Relaxed structures from a DFT study of MoH adsorbed on Mo(111)

They can include metastable forms and reference structures, such as a clean host or a free molecule. Learned potentials proposed many of the starting structures, and made any amorphous part.

A slab (HMo85), relaxed in rev-vdW-DF2 with the first 42 atoms held:
86
Lattice="11.7814 0 0 -5.8907 10.203 0 0 0 25" pbc="T T F"
Mo 9.257 0.486 6
Mo 1.683 1.943 6
Mo 5.891 3.401 6
Mo -1.683 4.859 6
Mo 2.525 6.316 6
Mo 6.732 7.774 6
Mo -0.841 9.231 6
Mo 6.732 0.972 6.909
Mo -0.841 2.429 6.909
Mo 3.366 3.887 6.909
Mo 7.574 5.344 6.909
Mo 0 6.802 6.909
Mo 4.208 8.26 6.909
Mo -3.366 9.717 6.909
Mo 0 0 7.818
Mo 4.208 1.458 7.818
Mo 8.415 2.915 7.818
Mo 0.842 4.373 7.818
Mo 5.049 5.83 7.818
Mo -2.525 7.288 7.818
Mo 1.683 8.745 7.818
Mo 9.257 0.486 8.727
Mo 1.683 1.943 8.727
Mo 5.891 3.401 8.727
Mo -1.683 4.859 8.727
Mo 2.525 6.316 8.727
Mo 6.732 7.774 8.727
Mo -0.841 9.231 8.727
Mo 6.732 0.972 9.636
Mo -0.841 2.429 9.636
Mo 3.366 3.887 9.636
Mo 7.574 5.344 9.636
Mo 0 6.802 9.636
Mo 4.208 8.26 9.636
Mo -3.366 9.717 9.636
Mo 0 0 10.545
Mo 4.208 1.458 10.545
Mo 8.415 2.915 10.545
Mo 0.842 4.373 10.545
Mo 5.049 5.83 10.545
Mo -2.525 7.288 10.545
Mo 1.683 8.745 10.545
Mo 1.685 1.941 11.438
Mo 9.258 0.488 11.469
Mo 5.886 3.396 11.466
Mo -1.684 4.859 11.462
Mo 2.53 6.321 11.466
Mo 6.731 7.775 11.466
Mo -0.844 9.233 11.471
Mo 6.734 0.965 12.406
Mo -0.851 2.429 12.388
Mo 3.365 3.891 12.391
Mo 7.571 5.339 12.398
Mo 0 6.801 12.395
Mo 4.204 8.256 12.404
Mo -3.361 9.703 12.39
Mo 0.004 0.005 13.305
Mo 4.19 1.455 13.308
Mo 8.419 2.919 13.293
Mo 0.837 4.372 13.271
Mo 5.046 5.82 13.293
Mo -2.534 7.281 13.29
Mo 1.675 8.746 13.291
Mo 1.674 1.947 14.184
Mo 9.236 0.48 14.285
Mo 5.893 3.384 14.275
Mo -1.665 4.869 14.275
Mo 2.506 6.321 14.275
Mo 6.708 7.765 14.279
Mo -0.836 9.225 14.291
Mo 6.736 0.968 15.033
Mo 7.57 5.337 15.017
Mo -0.005 6.795 15.028
Mo 4.192 8.246 15.026
Mo -3.36 9.664 15.048
Mo -0.876 2.437 15.055
Mo 3.38 3.906 15.054
Mo 1.678 8.744 15.746
Mo 0.026 0.015 15.8
Mo 4.16 1.45 15.803
Mo 8.414 2.929 15.761
Mo 5.048 5.815 15.761
Mo -2.544 7.271 15.762
Mo 0.832 4.384 15.855
Mo 1.661 1.984 16.605
H 1.112 3.525 17.549

A slab (HMo85), relaxed in rev-vdW-DF2 with the first 42 atoms held:
86
Lattice="11.7814 0 0 -5.8907 10.203 0 0 0 25" pbc="T T F"
Mo 9.257 0.486 6
Mo 1.683 1.943 6
Mo 5.891 3.401 6
Mo -1.683 4.859 6
Mo 2.525 6.316 6
Mo 6.732 7.774 6
Mo -0.841 9.231 6
Mo 6.732 0.972 6.909
Mo -0.841 2.429 6.909
Mo 3.366 3.887 6.909
Mo 7.574 5.344 6.909
Mo 0 6.802 6.909
Mo 4.208 8.26 6.909
Mo -3.366 9.717 6.909
Mo 0 0 7.818
Mo 4.208 1.458 7.818
Mo 8.415 2.915 7.818
Mo 0.842 4.373 7.818
Mo 5.049 5.83 7.818
Mo -2.525 7.288 7.818
Mo 1.683 8.745 7.818
Mo 9.257 0.486 8.727
Mo 1.683 1.943 8.727
Mo 5.891 3.401 8.727
Mo -1.683 4.859 8.727
Mo 2.525 6.316 8.727
Mo 6.732 7.774 8.727
Mo -0.841 9.231 8.727
Mo 6.732 0.972 9.636
Mo -0.841 2.429 9.636
Mo 3.366 3.887 9.636
Mo 7.574 5.344 9.636
Mo 0 6.802 9.636
Mo 4.208 8.26 9.636
Mo -3.366 9.717 9.636
Mo 0 0 10.545
Mo 4.208 1.458 10.545
Mo 8.415 2.915 10.545
Mo 0.842 4.373 10.545
Mo 5.049 5.83 10.545
Mo -2.525 7.288 10.545
Mo 1.683 8.745 10.545
Mo 6.73 7.777 11.437
Mo 9.26 0.486 11.469
Mo 1.688 1.944 11.467
Mo 5.89 3.403 11.466
Mo -1.683 4.86 11.469
Mo 2.526 6.32 11.472
Mo -0.844 9.228 11.464
Mo 6.731 0.966 12.396
Mo -0.839 2.429 12.395
Mo 3.363 3.885 12.402
Mo 7.582 5.332 12.39
Mo 0.007 6.797 12.403
Mo 4.194 8.255 12.389
Mo -3.364 9.721 12.393
Mo 4.205 1.448 13.291
Mo 8.405 2.915 13.29
Mo 0.838 4.372 13.287
Mo 5.052 5.835 13.302
Mo -2.533 7.287 13.302
Mo 1.687 8.749 13.298
Mo -5.888 10.199 13.302
Mo 6.726 7.766 14.184
Mo 9.262 0.5 14.271
Mo 1.677 1.953 14.282
Mo 5.871 3.405 14.283
Mo -1.675 4.851 14.288
Mo 2.507 6.314 14.3
Mo -0.844 9.221 14.278
Mo 6.73 0.973 15.015
Mo -0.847 2.43 15.024
Mo 3.358 3.877 15.029
Mo 0.007 6.801 15.029
Mo 7.595 5.303 15.052
Mo 4.147 8.281 15.091
Mo -3.352 9.738 15.059
Mo 0.832 4.364 15.743
Mo 4.208 1.447 15.762
Mo 8.401 2.905 15.764
Mo 5.058 5.814 15.798
Mo -2.53 7.264 15.803
Mo 1.652 8.77 15.776
Mo -5.889 10.201 15.816
Mo 6.71 7.747 16.576
H 5.017 8.805 16.895
